Relaxed crystal structures

PrPS (Pnma), relaxed in r2SCAN:
{"group": "Pnma", "cell": {"a": 5.638, "b": 5.563, "c": 17.322}, "sites": [["Pr", "4c", 0.0176, 0.25, 0.1372], ["Pr", "4c", 0.4828, 0.25, 0.8517], ["P", "8d", 0.1926, 0.0467, 0.5028], ["S", "4c", 0.0161, 0.25, 0.3105], ["S", "4c", 0.487, 0.25, 0.6822]]}

PrP5 (P21/m), relaxed in r2SCAN:
{"group": "P2_1/m", "cell": {"a": 5.09, "b": 9.617, "c": 5.497, "beta": 102.17}, "sites": [["Pr", "2e", 0.0093, 0.25, 0.3495], ["P", "4f", 0.3863, 0.5897, 0.0488], ["P", "4f", 0.2964, 0.5306, 0.4009], ["P", "2e", 0.2954, 0.25, 0.9027]]}

Si2P2S (P42/mnm), relaxed in r2SCAN:
{"group": "P4_2/mnm", "cell": {"a": 11.474, "c": 3.569}, "sites": [["Si", "8i", 0.1092, 0.3331, 0], ["P", "8i", 0.9142, 0.3036, 0], ["S", "4f", 0.1495, 0.1495, 0]]}

NbPS (Immm), relaxed in r2SCAN:
{"group": "Immm", "cell": {"a": 3.494, "b": 11.91, "c": 4.716}, "sites": [["Nb", "4g", 0, 0.1226, 0], ["P", "4j", 0.5, 0, 0.2623], ["S", "4h", 0, 0.2136, 0.5]]}

Si6P2S (Pmma), relaxed in r2SCAN:
{"group": "Pmma", "cell": {"a": 3.708, "b": 10.96, "c": 10.296}, "sites": [["Si", "2e", 0.25, 0, 0.0671], ["Si", "4k", 0.25, 0.1724, 0.2006], ["Si", "4k", 0.25, 0.3476, 0.0682], ["Si", "2e", 0.25, 0, 0.5688], ["P", "4k", 0.25, 0.1854, 0.6665], ["S", "2f", 0.25, 0.5, 0.2009]]}

Si17P10S3 (Pm), relaxed in r2SCAN:
{"group": "Pm", "cell": {"a": 12.564, "b": 3.589, "c": 15.216, "beta": 98.38}, "sites": [["Si", "1a", 0.8625, 0, 0.925], ["Si", "1a", 0.0573, 0, 0.1049], ["Si", "1b", 0.0992, 0.5, 0.9141], ["Si", "1a", 0.1829, 0, 0.8572], ["Si", "1b", 0.208, 0.5, 0.6594], ["Si", "1b", 0.4254, 0.5, 0.8695], ["Si", "1b", 0.3917, 0.5, 0.7154], ["Si", "1a", 0.2448, 0, 0.462], ["Si", "1a", 0.4751, 0, 0.662], ["Si", "1a", 0.6767, 0, 0.8671], ["Si", "1a", 0.2353, 0, 0.3049], ["Si", "1a", 0.4311, 0, 0.5086], ["Si", "1a", 0.6609, 0, 0.7089], ["Si", "1b", 0.5172, 0.5, 0.4582], ["Si", "1b", 0.4908, 0.5, 0.3055], ["Si", "1b", 0.6993, 0.5, 0.5133], ["Si", "1a", 0.7301, 0, 0.3176], ["P", "1b", 0.9247, 0.5, 0.8557], ["P", "1b", 0.1484, 0.5, 0.0622], ["P", "1a", 0.1216, 0, 0.7088], ["P", "1a", 0.3537, 0, 0.9323], ["P", "1b", 0.1553, 0.5, 0.5089], ["P", "1b", 0.6028, 0.5, 0.9286], ["P", "1b", 0.3144, 0.5, 0.2495], ["P", "1b", 0.7509, 0.5, 0.6626], ["P", "1a", 0.5613, 0, 0.2419], ["P", "1a", 0.7868, 0, 0.4654], ["S", "1a", 0.8853, 0, 0.0678], ["S", "1a", 0.068, 0, 0.2477], ["S", "1b", 0.8054, 0.5, 0.2695]]}

Si8P5S2 (C2/m), relaxed in r2SCAN:
{"group": "C2/m", "cell": {"a": 31.394, "b": 3.498, "c": 15.242, "beta": 92.14}, "sites": [["Si", "4i", 0.2685, 0.5, 0.9708], ["Si", "4i", 0.2887, 0, 0.7737], ["Si", "4i", 0.3655, 0, 0.971], ["Si", "4i", 0.3616, 0, 0.8175], ["Si", "4i", 0.4639, 0.5, 0.9735], ["Si", "4i", 0.4589, 0.5, 0.8196], ["Si", "4i", 0.2766, 0, 0.619], ["Si", "4i", 0.296, 0.5, 0.4223], ["P", "4i", 0.2517, 0.5, 0.8254], ["P", "4i", 0.3342, 0.5, 0.0366], ["P", "4i", 0.4314, 0, 0.037], ["P", "4i", 0.3936, 0.5, 0.7531], ["P", "4i", 0.3136, 0.5, 0.567], ["S", "4i", 0.4918, 0, 0.7689], ["S", "4i", 0.3274, 0, 0.3677]]}

Si7P6S2 (P2/m), relaxed in r2SCAN:
{"group": "P2/m", "cell": {"a": 13.442, "b": 3.504, "c": 16.666, "beta": 103.04}, "sites": [["Si", "2m", 0.9312, 0, 0.1608], ["Si", "2m", 0.0321, 0, 0.2951], ["Si", "2m", 0.0425, 0, 0.0705], ["Si", "2n", 0.2217, 0.5, 0.2235], ["Si", "2n", 0.7334, 0.5, 0.2279], ["Si", "2m", 0.9143, 0, 0.3814], ["Si", "2m", 0.5406, 0, 0.0846], ["P", "2n", 0.1399, 0.5, 0.3277], ["P", "2n", 0.1515, 0.5, 0.0875], ["P", "2n", 0.8245, 0.5, 0.1281], ["P", "2m", 0.7475, 0, 0.3151], ["P", "2n", 0.917, 0.5, 0.4686], ["P", "2n", 0.5635, 0.5, 0.1717], ["S", "2m", 0.3217, 0, 0.2439], ["S", "2m", 0.6147, 0, 0.9832]]}

Si7P6S2 (P2/m), relaxed in r2SCAN:
{"group": "P2/m", "cell": {"a": 13.458, "b": 3.507, "c": 17.442, "beta": 112.99}, "sites": [["Si", "2m", 0.9663, 0, 0.1614], ["Si", "2m", 0.0985, 0, 0.2967], ["Si", "2m", 0.058, 0, 0.0714], ["Si", "2n", 0.2728, 0.5, 0.2275], ["Si", "2n", 0.7854, 0.5, 0.2312], ["Si", "2m", 0.002, 0, 0.3842], ["Si", "2m", 0.5599, 0, 0.0856], ["P", "2n", 0.2138, 0.5, 0.332], ["P", "2n", 0.171, 0.5, 0.0897], ["P", "2n", 0.8525, 0.5, 0.1297], ["P", "2m", 0.8201, 0, 0.3192], ["P", "2n", 0.0628, 0.5, 0.4727], ["P", "2n", 0.6026, 0.5, 0.1737], ["S", "2m", 0.3771, 0, 0.2478], ["S", "2m", 0.6109, 0, 0.9833]]}

Si7P6S2 (Immm), relaxed in r2SCAN:
{"group": "Immm", "cell": {"a": 3.493, "b": 27.249, "c": 15.338}, "sites": [["Si", "8l", 0, 0.0672, 0.0771], ["Si", "8l", 0, 0.6824, 0.5774], ["Si", "8l", 0, 0.2922, 0.0774], ["Si", "4h", 0, 0.8827, 0.5], ["P", "8l", 0, 0.6068, 0.6382], ["P", "8l", 0, 0.2188, 0.1455], ["P", "8l", 0, 0.8378, 0.6246], ["S", "4i", 0, 0, 0.1496], ["S", "4g", 0, 0.4308, 0]]}

Si7P6S2 (P2/m), relaxed in r2SCAN:
{"group": "P2/m", "cell": {"a": 6.082, "b": 10.65, "c": 22.356, "beta": 95.16}, "sites": [["Si", "2i", 0, 0.1249, 0], ["Si", "2i", 0, 0.3749, 0], ["Si", "2m", 0.7571, 0, 0.2672], ["Si", "4o", 0.7577, 0.3333, 0.267], ["Si", "2n", 0.2578, 0.5, 0.2671], ["Si", "4o", 0.2573, 0.1667, 0.2671], ["Si", "2m", 0.7923, 0, 0.3735], ["Si", "4o", 0.7925, 0.3333, 0.3733], ["Si", "2n", 0.2928, 0.5, 0.3734], ["Si", "4o", 0.2926, 0.1667, 0.3734], ["P", "2m", 0.0763, 0, 0.2226], ["P", "4o", 0.0773, 0.3334, 0.2224], ["P", "2n", 0.5772, 0.5, 0.2223], ["P", "4o", 0.5767, 0.1666, 0.2224], ["P", "2m", 0.1415, 0, 0.418], ["P", "4o", 0.1415, 0.3334, 0.418], ["P", "2n", 0.6418, 0.5, 0.418], ["P", "4o", 0.6416, 0.1668, 0.4181], ["S", "2m", 0.2118, 0, 0.0515], ["S", "2n", 0.2083, 0.5, 0.0526], ["S", "4o", 0.8246, 0.2499, 0.0521]]}
